Relaxed crystal structures

YOs4B4 (P42/n), relaxed in r2SCAN:
{"group": "P4_2/n", "origin": 2, "cell": {"a": 7.517, "c": 3.999}, "sites": [["Y", "2b", 0.25, 0.25, 0.75], ["Os", "8g", 0.6043, 0.1421, 0.1351], ["B", "8g", 0.5862, 0.0317, 0.6375]]}

YIr4B4 (P42/nmc), no spin, relaxed in r2SCAN:
{"group": "P4_2/nmc", "origin": 2, "cell": {"a": 5.377, "c": 7.433}, "sites": [["Y", "2a", 0.75, 0.25, 0.75], ["Ir", "8g", 0.25, 0.5011, 0.6063], ["B", "8g", 0.25, 0.0764, 0.9053]]}

Ta4AlB4 (Immm), no spin, relaxed in r2SCAN:
{"group": "Immm", "cell": {"a": 3.282, "b": 20.314, "c": 3.136}, "sites": [["Al", "2a", 0, 0, 0], ["Ta", "4g", 0, 0.5803, 0], ["Ta", "4h", 0, 0.2952, 0.5], ["B", "4g", 0, 0.1189, 0], ["B", "4h", 0, 0.168, 0.5]]}
